Relaxed structures from a DFT study of the etch step (*O)Si(OH)3 + H2O(g) → *OH + Si(OH)4(g) (H2O breaking the last Si-O back bond, with a neighbouring group of the surface as the proton's relay; once the site has reacted with 2 H2O) on α-cristobalite SiO2(101) with 4.9 single silanols per nm²

They can include metastable forms, forms that only their symmetry keeps from distorting, and reference structures, such as a clean host or a free molecule. Many lattices were held, and may come from another functional. Learned potentials proposed many of the starting structures, and made any amorphous part.

A slab (22 H, 67 O and 32 Si atoms), relaxed in r2SCAN+rVV10 with the first 40 atoms held:
121
Lattice="12.8567 0 0 -2.0524 12.6918 0 0 0 25" pbc="T T F"
H 7.08 2.814 6
H 3.353 5.987 6
H -0.375 9.16 6
H 8.755 12.333 6
H 1.73 0.184 6.474
H 10.859 3.357 6.474
H 7.132 6.53 6.474
H 3.405 9.703 6.474
O 5.86 1.102 7.332
O 2.133 4.275 7.332
O 11.262 7.448 7.332
O 7.535 10.621 7.332
Si 6.589 2.542 7.355
Si 2.862 5.715 7.355
Si -0.866 8.888 7.355
Si 8.264 12.061 7.355
Si 2.254 0.295 7.843
O 9.267 0.518 7.774
Si 11.383 3.467 7.843
O 5.539 3.691 7.774
Si 7.656 6.64 7.843
O 1.812 6.864 7.774
Si 3.929 9.813 7.843
O 10.941 10.037 7.774
O 0 2.816 7.898
O 9.129 5.989 7.898
O 5.402 9.162 7.898
O 1.675 12.335 7.898
Si 5.232 0.017 8.345
O 2.383 1.84 8.29
Si 1.505 3.19 8.345
O 11.512 5.013 8.29
Si 10.634 6.363 8.345
O 7.785 8.186 8.29
Si 6.907 9.536 8.345
O 4.058 11.358 8.29
O 7.806 2.577 8.414
O 4.078 5.75 8.414
O 0.351 8.923 8.414
O 9.481 12.096 8.414
Si 9.113 1.724 8.843
Si 1.65 8.062 8.849
Si 10.773 11.237 8.845
O 10.41 2.682 8.865
Si 5.379 4.892 8.856
O 6.682 5.848 8.864
O 2.949 9.024 8.868
O -0.77 12.183 8.869
O 1.536 3.903 9.784
O 10.681 7.009 9.82
O 6.916 10.174 9.828
O 5.199 0.567 9.884
O 8.973 1.151 10.345
O 1.458 7.449 10.331
O 10.501 10.657 10.324
O 5.218 4.299 10.352
O 0.34 2.106 11.218
Si 0.926 3.614 11.238
O 9.268 5.292 11.205
O 5.558 8.415 11.243
Si 10.021 6.728 11.257
Si 6.283 9.865 11.278
Si 4.547 0.46 11.362
O 1.732 11.726 11.541
O 3.49 1.675 11.586
O -0.207 4.711 11.595
O 8.986 7.912 11.604
O 5.238 11.055 11.634
Si 9.576 1.347 11.832
Si 11.073 10.788 11.826
Si 5.732 4.475 11.883
Si 1.97 7.61 11.857
O -0.334 10.071 11.88
O 11.074 0.786 11.992
O 7.212 3.86 12.095
O 3.449 7.006 12.054
O -1.54 12.333 12.243
Si 12.62 1.074 12.333
O 9.608 2.894 12.296
O 2.105 3.8 12.321
O 5.846 6.03 12.288
O 2.065 9.177 12.258
H 6.037 12.494 12.309
Si 8.749 4.265 12.354
O 11.18 6.751 12.388
Si 4.985 7.394 12.371
O 7.466 9.903 12.385
Si 1.141 10.489 12.38
O 5.659 0.611 12.529
H 4.786 10.985 12.511
Si 3.331 2.827 12.734
Si -0.376 5.856 12.736
O 8.631 0.457 12.813
O 4.7 3.681 12.839
O 0.926 6.816 12.81
Si 8.774 9.033 12.76
O 10.052 10.035 12.83
O -0.046 1.738 13.804
O 8.954 4.979 13.808
O 5.083 8.068 13.839
O 1.081 10.928 13.967
Si 5.891 0.259 14.11
H 0.879 1.811 14.108
H 9.863 4.963 14.144
O 4.392 11.414 14.126
O 2.846 2.217 14.154
O -0.737 5.166 14.167
H 8.708 7.366 14.246
H 5.962 8.233 14.205
O 8.48 8.302 14.18
H 7.635 1.528 14.296
H 7.139 11.907 14.299
H -0.303 4.331 14.38
H 3.45 1.57 14.594
H 1.03 10.191 14.586
H 5.247 11.259 14.604
H 1.862 12.236 14.732
O 6.848 1.346 14.823
O 4.482 0.321 14.935
O 6.89 11.317 15.032
H 7.018 11.842 15.829

A slab (22 H, 67 O and 32 Si atoms), relaxed in r2SCAN+rVV10 with the first 40 atoms held:
121
Lattice="12.8567 0 0 -2.0524 12.6918 0 0 0 25" pbc="T T F"
H 7.08 2.814 6
H 3.353 5.987 6
H -0.375 9.16 6
H 8.755 12.333 6
H 1.73 0.184 6.474
H 10.859 3.357 6.474
H 7.132 6.53 6.474
H 3.405 9.703 6.474
O 5.86 1.102 7.332
O 2.133 4.275 7.332
O 11.262 7.448 7.332
O 7.535 10.621 7.332
Si 6.589 2.542 7.355
Si 2.862 5.715 7.355
Si -0.866 8.888 7.355
Si 8.264 12.061 7.355
Si 2.254 0.295 7.843
O 9.267 0.518 7.774
Si 11.383 3.467 7.843
O 5.539 3.691 7.774
Si 7.656 6.64 7.843
O 1.812 6.864 7.774
Si 3.929 9.813 7.843
O 10.941 10.037 7.774
O 0 2.816 7.898
O 9.129 5.989 7.898
O 5.402 9.162 7.898
O 1.675 12.335 7.898
Si 5.232 0.017 8.345
O 2.383 1.84 8.29
Si 1.505 3.19 8.345
O 11.512 5.013 8.29
Si 10.634 6.363 8.345
O 7.785 8.186 8.29
Si 6.907 9.536 8.345
O 4.058 11.358 8.29
O 7.806 2.577 8.414
O 4.078 5.75 8.414
O 0.351 8.923 8.414
O 9.481 12.096 8.414
Si 10.773 11.239 8.841
Si 9.111 1.72 8.85
O 10.408 2.682 8.863
Si 5.38 4.893 8.857
O 6.683 5.846 8.863
Si 1.652 8.064 8.851
O 2.951 9.023 8.867
O -0.77 12.182 8.871
O 1.551 3.852 9.814
O 10.678 7.025 9.813
O 6.907 10.188 9.817
O 5.206 0.595 9.856
O 1.468 7.476 10.347
O 10.491 10.66 10.319
O 8.973 1.151 10.354
O 5.215 4.323 10.364
O 0.205 2.126 11.231
O 9.184 5.388 11.203
Si 9.998 6.787 11.249
O 5.613 8.4 11.234
Si 0.908 3.584 11.262
Si 6.239 9.909 11.259
Si 4.623 0.477 11.355
O 5.091 11 11.534
O 3.51 1.635 11.609
O -0.17 4.744 11.59
O 8.992 7.998 11.586
O 1.834 11.736 11.583
Si 11.056 10.825 11.818
Si 9.516 1.411 11.855
Si 5.712 4.49 11.899
Si 1.959 7.653 11.879
O -0.335 10.14 11.87
O 10.975 0.779 12.124
O 7.195 3.88 12.124
O 3.446 7.073 12.099
O 9.647 2.992 12.182
O -1.592 12.372 12.235
H 6.719 0.595 12.285
Si 8.734 4.316 12.336
O 5.814 6.039 12.342
O 2.033 9.21 12.306
Si 12.536 1.091 12.368
O 2.059 3.671 12.396
O 11.165 6.767 12.375
Si 4.997 7.431 12.373
O 7.428 9.992 12.368
Si 1.139 10.545 12.396
O 5.769 0.758 12.457
H 4.774 11.083 12.456
Si -0.384 5.88 12.726
Si 8.732 9.116 12.73
O 8.415 0.665 12.773
Si 3.352 2.763 12.768
O 4.674 3.695 12.848
O 0.913 6.845 12.82
O 10.04 10.077 12.836
H 8.362 0.731 13.739
O -0.067 1.746 13.837
O 8.954 4.981 13.811
O 5.146 8.16 13.834
O 0.979 11.013 13.969
H 0.856 1.753 14.142
H 9.869 4.964 14.132
O 8.377 8.383 14.144
O 2.982 2.107 14.205
O -0.755 5.182 14.153
H 6.055 8.209 14.166
O 4.27 11.066 14.174
H 8.719 7.491 14.277
H -0.325 4.344 14.361
H 4.47 10.155 14.435
H 6.565 1.497 14.471
H 0.397 10.464 14.504
H 3.604 1.48 14.628
H 1.873 12.087 14.849
O 7.001 0.872 15.068
O 4.535 0.048 15.265
Si 4.031 12.227 15.305
O 4.48 11.537 16.705
H 4.493 12.083 17.493

A slab (22 H, 67 O and 32 Si atoms), relaxed in r2SCAN+rVV10 with the first 40 atoms held:
121
Lattice="12.8567 0 0 -2.0524 12.6918 0 0 0 25" pbc="T T F"
H 7.08 2.814 6
H 3.353 5.987 6
H -0.375 9.16 6
H 8.755 12.333 6
H 1.73 0.184 6.474
H 10.859 3.357 6.474
H 7.132 6.53 6.474
H 3.405 9.703 6.474
O 5.86 1.102 7.332
O 2.133 4.275 7.332
O 11.262 7.448 7.332
O 7.535 10.621 7.332
Si 6.589 2.542 7.355
Si 2.862 5.715 7.355
Si -0.866 8.888 7.355
Si 8.264 12.061 7.355
Si 2.254 0.295 7.843
O 9.267 0.518 7.774
Si 11.383 3.467 7.843
O 5.539 3.691 7.774
Si 7.656 6.64 7.843
O 1.812 6.864 7.774
Si 3.929 9.813 7.843
O 10.941 10.037 7.774
O 0 2.816 7.898
O 9.129 5.989 7.898
O 5.402 9.162 7.898
O 1.675 12.335 7.898
Si 5.232 0.017 8.345
O 2.383 1.84 8.29
Si 1.505 3.19 8.345
O 11.512 5.013 8.29
Si 10.634 6.363 8.345
O 7.785 8.186 8.29
Si 6.907 9.536 8.345
O 4.058 11.358 8.29
O 7.806 2.577 8.414
O 4.078 5.75 8.414
O 0.351 8.923 8.414
O 9.481 12.096 8.414
Si 9.111 1.718 8.847
Si 5.377 4.894 8.847
Si 1.649 8.06 8.845
Si 10.778 11.24 8.847
O 10.406 2.684 8.865
O 6.682 5.845 8.867
O 2.95 9.02 8.868
O -0.771 12.19 8.866
O 1.536 3.925 9.772
O 10.662 7.002 9.828
O 6.933 10.164 9.831
O 5.209 0.581 9.882
O 8.966 1.115 10.333
O 5.191 4.296 10.339
O 1.442 7.422 10.314
O 10.559 10.67 10.339
O 0.3 2.165 11.203
Si 0.912 3.66 11.223
O 5.513 8.465 11.247
O 9.223 5.38 11.296
Si 10.017 6.793 11.287
Si 6.267 9.898 11.279
Si 4.535 0.466 11.353
O 1.695 11.744 11.477
O 3.504 1.71 11.579
O -0.203 4.774 11.58
O 9.023 8.01 11.629
O 5.182 11.038 11.664
Si 9.555 1.347 11.825
Si 1.972 7.618 11.828
Si -1.753 10.858 11.85
Si 5.721 4.5 11.851
H 5.579 11.905 11.905
O 11.059 0.787 11.963
O 3.442 6.985 12.025
O -0.322 10.13 12.006
O 7.188 3.859 12.068
O 2.109 9.197 12.145
O 9.621 2.925 12.185
O -1.515 12.414 12.227
Si 12.589 1.124 12.314
O 2.102 3.834 12.299
Si 8.727 4.254 12.342
O 5.852 6.056 12.25
O 11.183 6.801 12.411
Si 4.965 7.409 12.352
O 7.434 9.936 12.396
Si 1.196 10.504 12.388
O 5.617 0.597 12.554
Si 3.322 2.862 12.719
Si -0.371 5.899 12.74
O 8.6 0.474 12.781
O 0.929 6.862 12.812
Si 8.78 9.14 12.77
O 10.043 10.15 12.842
O 4.697 3.73 12.852
H 4.526 10.909 13.412
H 8.186 0.831 13.605
O -0.092 1.808 13.782
O 5.036 8.044 13.838
O 8.857 4.806 13.88
O 1.299 10.845 13.989
Si 5.829 0.175 14.123
H 0.823 1.854 14.111
O 2.848 2.284 14.152
H 9.76 4.863 14.226
O -0.727 5.18 14.158
H 5.9 8.241 14.219
O 8.463 8.471 14.216
O 4.118 11.284 14.214
H -0.325 4.32 14.332
H 2.129 10.495 14.356
H 3.457 1.655 14.61
H 9.126 7.911 14.626
O 7.005 1.091 14.748
H 5.838 3.916 14.759
H 1.763 12.388 14.827
H 7.357 4.14 14.926
O 4.459 0.414 14.998
H 6.837 2.051 14.979
O 6.604 3.631 15.275

A slab (22 H, 67 O and 32 Si atoms), relaxed in r2SCAN+rVV10 with the first 40 atoms held:
121
Lattice="12.8567 0 0 -2.0524 12.6918 0 0 0 25" pbc="T T F"
H 7.08 2.814 6
H 3.353 5.987 6
H -0.375 9.16 6
H 8.755 12.333 6
H 1.73 0.184 6.474
H 10.859 3.357 6.474
H 7.132 6.53 6.474
H 3.405 9.703 6.474
O 5.86 1.102 7.332
O 2.133 4.275 7.332
O 11.262 7.448 7.332
O 7.535 10.621 7.332
Si 6.589 2.542 7.355
Si 2.862 5.715 7.355
Si -0.866 8.888 7.355
Si 8.264 12.061 7.355
Si 2.254 0.295 7.843
O 9.267 0.518 7.774
Si 11.383 3.467 7.843
O 5.539 3.691 7.774
Si 7.656 6.64 7.843
O 1.812 6.864 7.774
Si 3.929 9.813 7.843
O 10.941 10.037 7.774
O 0 2.816 7.898
O 9.129 5.989 7.898
O 5.402 9.162 7.898
O 1.675 12.335 7.898
Si 5.232 0.017 8.345
O 2.383 1.84 8.29
Si 1.505 3.19 8.345
O 11.512 5.013 8.29
Si 10.634 6.363 8.345
O 7.785 8.186 8.29
Si 6.907 9.536 8.345
O 4.058 11.358 8.29
O 7.806 2.577 8.414
O 4.078 5.75 8.414
O 0.351 8.923 8.414
O 9.481 12.096 8.414
Si 5.372 4.894 8.843
Si 1.649 8.06 8.841
Si 10.778 11.24 8.848
Si 9.11 1.722 8.853
O 10.409 2.681 8.865
O 6.683 5.839 8.869
O 2.95 9.02 8.867
O -0.77 12.188 8.867
O 1.53 3.923 9.773
O 10.699 6.978 9.835
O 6.954 10.142 9.844
O 5.221 0.574 9.883
O 5.129 4.304 10.328
O 1.433 7.416 10.302
O 10.555 10.673 10.343
O 8.954 1.168 10.359
O 0.361 2.133 11.22
Si 0.942 3.641 11.237
O 5.536 8.408 11.223
O 9.273 5.314 11.288
Si 10.076 6.722 11.293
Si 6.302 9.833 11.291
Si 4.553 0.443 11.355
O 1.709 11.724 11.466
O 3.522 1.681 11.589
O -0.186 4.73 11.624
O 9.047 7.923 11.614
O 5.237 10.978 11.711
Si 5.713 4.466 11.822
Si 1.983 7.607 11.808
O 11.063 0.827 11.938
Si 9.542 1.35 11.86
O 7.179 3.802 11.914
Si -1.747 10.843 11.852
O 3.447 6.95 11.973
O -0.311 10.121 11.989
H 5.65 11.838 11.963
O 2.136 9.187 12.121
Si 12.593 1.121 12.324
O 2.151 3.826 12.286
Si 8.672 4.247 12.342
O 5.861 6.013 12.263
Si 4.963 7.364 12.326
O -1.541 12.391 12.266
O 9.548 2.896 12.357
O 11.214 6.728 12.436
O 7.46 9.801 12.427
Si 1.21 10.483 12.374
O 5.639 0.553 12.554
Si 3.343 2.835 12.725
O 8.636 0.394 12.789
Si -0.312 5.863 12.79
O 0.947 6.879 12.805
Si 8.841 9.043 12.759
O 10.06 10.101 12.84
O 4.729 3.686 12.855
H 4.511 10.849 13.393
H 8.204 0.737 13.612
O -0.127 1.811 13.791
O 4.988 8.017 13.808
O 8.66 4.875 13.852
H 8.757 5.828 13.975
O 1.301 10.81 13.978
Si 5.836 0.116 14.121
H 0.78 1.905 14.131
O 2.86 2.263 14.157
O -0.447 5.187 14.248
O 8.686 8.24 14.176
H 5.829 8.264 14.204
O 4.104 11.219 14.201
H -0.614 4.239 14.294
H 2.136 10.467 14.342
H 3.461 1.628 14.614
H 5.797 3.77 14.703
O 7.028 1.005 14.754
H 1.763 12.354 14.818
H 7.296 4.075 14.903
H 9.178 8.565 14.933
O 4.468 0.371 14.992
H 6.859 1.969 14.98
O 6.563 3.531 15.245

A slab (22 H, 67 O and 32 Si atoms), relaxed in r2SCAN+rVV10 with the first 40 atoms held:
121
Lattice="12.8567 0 0 -2.0524 12.6918 0 0 0 25" pbc="T T F"
H 7.08 2.814 6
H 3.353 5.987 6
H -0.375 9.16 6
H 8.755 12.333 6
H 1.73 0.184 6.474
H 10.859 3.357 6.474
H 7.132 6.53 6.474
H 3.405 9.703 6.474
O 5.86 1.102 7.332
O 2.133 4.275 7.332
O 11.262 7.448 7.332
O 7.535 10.621 7.332
Si 6.589 2.542 7.355
Si 2.862 5.715 7.355
Si -0.866 8.888 7.355
Si 8.264 12.061 7.355
Si 2.254 0.295 7.843
O 9.267 0.518 7.774
Si 11.383 3.467 7.843
O 5.539 3.691 7.774
Si 7.656 6.64 7.843
O 1.812 6.864 7.774
Si 3.929 9.813 7.843
O 10.941 10.037 7.774
O 0 2.816 7.898
O 9.129 5.989 7.898
O 5.402 9.162 7.898
O 1.675 12.335 7.898
Si 5.232 0.017 8.345
O 2.383 1.84 8.29
Si 1.505 3.19 8.345
O 11.512 5.013 8.29
Si 10.634 6.363 8.345
O 7.785 8.186 8.29
Si 6.907 9.536 8.345
O 4.058 11.358 8.29
O 7.806 2.577 8.414
O 4.078 5.75 8.414
O 0.351 8.923 8.414
O 9.481 12.096 8.414
Si 1.65 8.062 8.847
Si 10.776 11.24 8.842
Si 9.11 1.719 8.851
O 10.409 2.679 8.866
Si 5.379 4.892 8.855
O 6.68 5.849 8.864
O 2.95 9.023 8.869
O -0.77 12.185 8.869
O 1.543 3.913 9.778
O 10.667 7.015 9.822
O 6.932 10.174 9.824
O 5.206 0.569 9.882
O 8.961 1.129 10.349
O 5.215 4.297 10.349
O 1.449 7.451 10.329
O 10.523 10.663 10.327
O 0.323 2.124 11.194
Si 0.926 3.625 11.228
O 9.239 5.333 11.224
O 5.537 8.448 11.239
Si 10.02 6.748 11.271
Si 6.269 9.889 11.267
Si 4.563 0.459 11.366
O 1.727 11.733 11.527
O 3.518 1.679 11.609
O -0.201 4.73 11.581
O 9.002 7.944 11.644
O 5.156 11.003 11.652
Si 9.581 1.341 11.833
Si 11.098 10.824 11.826
H 5.501 11.905 11.802
Si 5.734 4.484 11.876
Si 1.97 7.612 11.851
O -0.323 10.087 11.915
O 11.081 0.772 11.99
O 3.449 7.004 12.036
O 7.209 3.859 12.087
O 9.63 2.913 12.206
O -1.509 12.369 12.229
Si 12.622 1.095 12.321
O 2.103 3.799 12.314
Si 8.749 4.26 12.344
O 5.858 6.048 12.257
O 2.076 9.178 12.251
O 11.186 6.76 12.395
Si 4.982 7.4 12.353
O 7.46 9.956 12.364
Si 1.165 10.499 12.387
O 5.704 0.578 12.505
Si 3.335 2.842 12.743
Si -0.37 5.859 12.735
Si 8.776 9.105 12.745
O 8.628 0.482 12.818
O 4.695 3.713 12.842
O 0.93 6.824 12.812
O 10.053 10.098 12.83
H 4.648 11.039 13.462
H 6.988 12.64 13.561
O -0.037 1.777 13.782
O 8.955 4.907 13.824
O 5.084 8.065 13.828
O 1.154 10.936 13.974
Si 5.939 0.329 14.108
H 0.885 1.834 14.097
O 2.849 2.245 14.165
H 9.86 4.877 14.167
O -0.721 5.153 14.159
H 5.962 8.128 14.224
O 8.423 8.485 14.211
H 7.635 1.69 14.335
H -0.313 4.298 14.345
O 4.515 11.521 14.3
H 8.854 7.667 14.478
H 3.465 1.609 14.609
H 1.196 10.201 14.595
H 1.916 12.286 14.728
O 6.806 1.504 14.786
O 4.52 0.382 14.923
H 7.727 11.007 14.946
O 7.197 11.811 14.949
H 6.266 11.517 14.99

A slab (22 H, 67 O and 32 Si atoms), relaxed in r2SCAN+rVV10 with the first 40 atoms held:
121
Lattice="12.8567 0 0 -2.0524 12.6918 0 0 0 25" pbc="T T F"
H 7.08 2.814 6
H 3.353 5.987 6
H -0.375 9.16 6
H 8.755 12.333 6
H 1.73 0.184 6.474
H 10.859 3.357 6.474
H 7.132 6.53 6.474
H 3.405 9.703 6.474
O 5.86 1.102 7.332
O 2.133 4.275 7.332
O 11.262 7.448 7.332
O 7.535 10.621 7.332
Si 6.589 2.542 7.355
Si 2.862 5.715 7.355
Si -0.866 8.888 7.355
Si 8.264 12.061 7.355
Si 2.254 0.295 7.843
O 9.267 0.518 7.774
Si 11.383 3.467 7.843
O 5.539 3.691 7.774
Si 7.656 6.64 7.843
O 1.812 6.864 7.774
Si 3.929 9.813 7.843
O 10.941 10.037 7.774
O 0 2.816 7.898
O 9.129 5.989 7.898
O 5.402 9.162 7.898
O 1.675 12.335 7.898
Si 5.232 0.017 8.345
O 2.383 1.84 8.29
Si 1.505 3.19 8.345
O 11.512 5.013 8.29
Si 10.634 6.363 8.345
O 7.785 8.186 8.29
Si 6.907 9.536 8.345
O 4.058 11.358 8.29
O 7.806 2.577 8.414
O 4.078 5.75 8.414
O 0.351 8.923 8.414
O 9.481 12.096 8.414
Si 9.112 1.721 8.848
Si 1.643 8.06 8.843
Si 10.778 11.239 8.844
O 10.409 2.682 8.865
Si 5.378 4.893 8.859
O 6.681 5.848 8.865
O 2.949 9.017 8.87
O -0.77 12.188 8.867
O 1.556 3.922 9.773
O 10.674 7.023 9.816
O 6.927 10.128 9.848
O 5.217 0.574 9.881
O 8.973 1.139 10.348
O 1.369 7.438 10.304
O 10.546 10.667 10.333
O 5.225 4.307 10.361
O 0.363 2.124 11.185
Si 0.948 3.629 11.225
O 9.232 5.358 11.218
Si 4.554 0.44 11.35
Si 10.037 6.763 11.269
Si 6.315 9.871 11.324
O 5.552 8.454 11.378
O 1.753 11.701 11.493
O 3.5 1.652 11.594
O -0.188 4.715 11.589
O 9.031 7.962 11.651
O 5.241 11.033 11.705
Si 9.598 1.387 11.825
O 3.433 6.914 11.836
Si 1.966 7.565 11.798
Si -1.725 10.834 11.829
H 5.627 11.921 11.843
O 11.095 0.804 11.932
Si 5.732 4.493 11.893
O -0.291 10.096 11.925
O 7.215 3.878 12.119
O 9.65 2.956 12.212
O 2.11 9.132 12.195
O -1.488 12.384 12.225
Si 12.631 1.103 12.3
O 2.134 3.8 12.306
Si 8.757 4.295 12.347
O 5.814 6.04 12.327
O 11.207 6.754 12.384
Si 4.886 7.374 12.401
O 7.517 9.947 12.407
Si 1.215 10.458 12.363
O 5.666 0.575 12.521
Si 3.342 2.816 12.729
Si -0.358 5.851 12.739
O 8.665 0.524 12.822
O 0.952 6.801 12.809
Si 8.844 9.108 12.779
O 10.101 10.118 12.843
O 4.732 3.643 12.851
H 4.784 11.101 13.422
H 8.264 0.969 13.594
O -0.059 1.787 13.767
O 8.95 4.957 13.826
O 4.674 7.926 13.878
O 1.275 10.871 13.958
Si 5.919 0.272 14.102
H 0.856 1.831 14.1
O 2.852 2.219 14.153
H 9.858 4.96 14.165
O -0.723 5.144 14.159
H -0.339 4.276 14.335
H 8.612 7.489 14.319
O 8.642 8.451 14.257
O 4.554 11.51 14.284
H 5.298 8.451 14.454
H 1.492 10.132 14.537
H 3.448 1.578 14.604
H 6.661 2.335 14.598
O 6.935 1.415 14.683
H 1.913 12.258 14.754
O 4.533 0.344 14.961
H 7.091 9.319 15.154
H 5.87 10.295 15.242
O 6.163 9.39 15.428

A slab (18 H, 63 O and 31 Si atoms), relaxed in r2SCAN+rVV10 with the first 40 atoms held:
112
Lattice="12.8567 0 0 -2.0524 12.6918 0 0 0 25" pbc="T T F"
H 7.08 2.814 6
H 3.353 5.987 6
H -0.375 9.16 6
H 8.755 12.333 6
H 1.73 0.184 6.474
H 10.859 3.357 6.474
H 7.132 6.53 6.474
H 3.405 9.703 6.474
O 5.86 1.102 7.332
O 2.133 4.275 7.332
O 11.262 7.448 7.332
O 7.535 10.621 7.332
Si 6.589 2.542 7.355
Si 2.862 5.715 7.355
Si -0.866 8.888 7.355
Si 8.264 12.061 7.355
Si 2.254 0.295 7.843
O 9.267 0.518 7.774
Si 11.383 3.467 7.843
O 5.539 3.691 7.774
Si 7.656 6.64 7.843
O 1.812 6.864 7.774
Si 3.929 9.813 7.843
O 10.941 10.037 7.774
O 0 2.816 7.898
O 9.129 5.989 7.898
O 5.402 9.162 7.898
O 1.675 12.335 7.898
Si 5.232 0.017 8.345
O 2.383 1.84 8.29
Si 1.505 3.19 8.345
O 11.512 5.013 8.29
Si 10.634 6.363 8.345
O 7.785 8.186 8.29
Si 6.907 9.536 8.345
O 4.058 11.358 8.29
O 7.806 2.577 8.414
O 4.078 5.75 8.414
O 0.351 8.923 8.414
O 9.481 12.096 8.414
Si 9.111 1.723 8.846
O 10.409 2.681 8.862
Si 5.379 4.892 8.85
O 6.68 5.849 8.864
Si 1.65 8.065 8.853
O 2.953 9.021 8.867
Si 10.775 11.237 8.85
O -0.773 12.188 8.867
O 5.251 0.618 9.848
O 1.528 3.837 9.821
O 10.683 7.025 9.812
O 6.905 10.146 9.841
O 5.197 4.294 10.341
O 1.444 7.488 10.349
O 10.527 10.669 10.341
O 8.96 1.163 10.352
O 0.089 2.161 11.239
O 9.105 5.439 11.175
Si 9.967 6.809 11.232
Si 4.529 0.425 11.276
Si 0.85 3.592 11.258
O 5.412 8.544 11.305
Si 6.233 9.94 11.3
O 1.673 11.707 11.279
O 3.538 1.68 11.518
O 8.987 8.043 11.548
O -0.188 4.787 11.576
O 5.24 11.167 11.675
Si 9.441 1.475 11.869
Si 5.663 4.527 11.875
Si 1.903 7.684 11.89
Si 11.024 10.861 11.868
O -0.377 10.187 12.035
H 5.737 11.949 11.998
O 9.595 3.06 12.144
O 7.141 3.915 12.142
O 3.367 7.062 12.135
O 10.868 0.805 12.195
O 5.767 6.096 12.22
O -1.675 12.424 12.249
Si 8.678 4.377 12.323
O 2 9.25 12.286
Si 12.437 1.129 12.391
O 2.005 3.642 12.394
O 11.103 6.762 12.384
Si 4.909 7.457 12.405
O 7.412 9.953 12.41
Si 1.145 10.616 12.352
O 5.583 0.463 12.526
Si 3.327 2.762 12.71
Si -0.429 5.901 12.73
H 3.935 12.282 12.665
O 8.344 0.772 12.845
H 7.437 1.122 12.808
O 4.613 3.737 12.823
O 0.838 6.901 12.829
Si 8.733 9.099 12.751
O 9.989 10.116 12.861
O -0.141 1.809 13.846
O 8.918 5.055 13.788
O 1.316 11.337 13.807
O 5.069 8.038 13.907
H 0.781 1.778 14.147
O 2.98 1.997 14.108
H 9.827 5.004 14.123
O -0.786 5.169 14.142
O 8.431 8.316 14.143
H 8.701 7.391 14.209
H 5.963 8.223 14.22
H 3.454 1.174 14.28
H -0.403 4.298 14.303
H 1.24 10.781 14.587

A slab (18 H, 63 O and 31 Si atoms), relaxed in r2SCAN+rVV10 with the first 40 atoms held:
112
Lattice="12.8567 0 0 -2.0524 12.6918 0 0 0 25" pbc="T T F"
H 7.08 2.814 6
H 3.353 5.987 6
H -0.375 9.16 6
H 8.755 12.333 6
H 1.73 0.184 6.474
H 10.859 3.357 6.474
H 7.132 6.53 6.474
H 3.405 9.703 6.474
O 5.86 1.102 7.332
O 2.133 4.275 7.332
O 11.262 7.448 7.332
O 7.535 10.621 7.332
Si 6.589 2.542 7.355
Si 2.862 5.715 7.355
Si -0.866 8.888 7.355
Si 8.264 12.061 7.355
Si 2.254 0.295 7.843
O 9.267 0.518 7.774
Si 11.383 3.467 7.843
O 5.539 3.691 7.774
Si 7.656 6.64 7.843
O 1.812 6.864 7.774
Si 3.929 9.813 7.843
O 10.941 10.037 7.774
O 0 2.816 7.898
O 9.129 5.989 7.898
O 5.402 9.162 7.898
O 1.675 12.335 7.898
Si 5.232 0.017 8.345
O 2.383 1.84 8.29
Si 1.505 3.19 8.345
O 11.512 5.013 8.29
Si 10.634 6.363 8.345
O 7.785 8.186 8.29
Si 6.907 9.536 8.345
O 4.058 11.358 8.29
O 7.806 2.577 8.414
O 4.078 5.75 8.414
O 0.351 8.923 8.414
O 9.481 12.096 8.414
Si 9.106 1.718 8.854
O 10.408 2.672 8.864
Si 5.379 4.892 8.851
O 6.678 5.85 8.862
Si 1.65 8.065 8.855
O 2.953 9.022 8.865
Si 10.776 11.238 8.852
O -0.772 12.188 8.865
O 5.262 0.614 9.849
O 1.539 3.862 9.809
O 10.67 7.049 9.803
O 6.945 10.145 9.834
O 5.199 4.297 10.342
O 10.536 10.687 10.349
O 8.92 1.13 10.36
O 1.453 7.503 10.358
H 5.528 12.056 10.993
O 0.079 2.227 11.226
Si 0.856 3.647 11.247
O 9.021 5.571 11.19
Si 9.941 6.898 11.227
Si 4.549 0.449 11.292
O 5.374 8.619 11.349
Si 6.216 9.994 11.269
O 1.652 11.756 11.301
O 5.195 11.256 11.428
O 3.58 1.718 11.542
O 9.006 8.171 11.532
O -0.17 4.856 11.552
Si 9.428 1.552 11.865
Si 5.666 4.564 11.872
Si 1.893 7.727 11.903
Si 11.01 10.927 11.878
O 9.622 3.158 11.951
O 7.141 3.958 12.148
O -0.4 10.243 12.085
O 10.86 0.884 12.186
O 5.759 6.144 12.176
O 3.355 7.111 12.177
O -1.681 12.497 12.221
Si 8.682 4.428 12.289
O 1.981 9.298 12.281
Si 12.427 1.198 12.379
O 2.014 3.683 12.38
O 11.083 6.814 12.373
Si 4.903 7.494 12.427
O 7.355 10.041 12.413
Si 1.131 10.665 12.377
O 5.649 0.475 12.496
H 4.128 12.349 12.528
Si 3.337 2.812 12.717
Si -0.446 5.953 12.714
Si 8.697 9.206 12.743
H 7.439 1.213 12.85
O 4.613 3.798 12.836
O 0.814 6.959 12.839
O 8.378 0.991 12.946
O 9.944 10.231 12.875
O -0.142 1.875 13.833
O 8.968 5.009 13.782
O 1.319 11.378 13.832
O 5.098 8.036 13.937
H 0.78 1.838 14.135
O 2.975 2.058 14.117
H 9.89 4.977 14.08
O -0.815 5.198 14.112
O 8.372 8.404 14.12
H 6.001 8.212 14.233
H 3.453 1.243 14.311
H -0.419 4.332 14.272
H 8.765 7.534 14.252
H 1.257 10.821 14.613
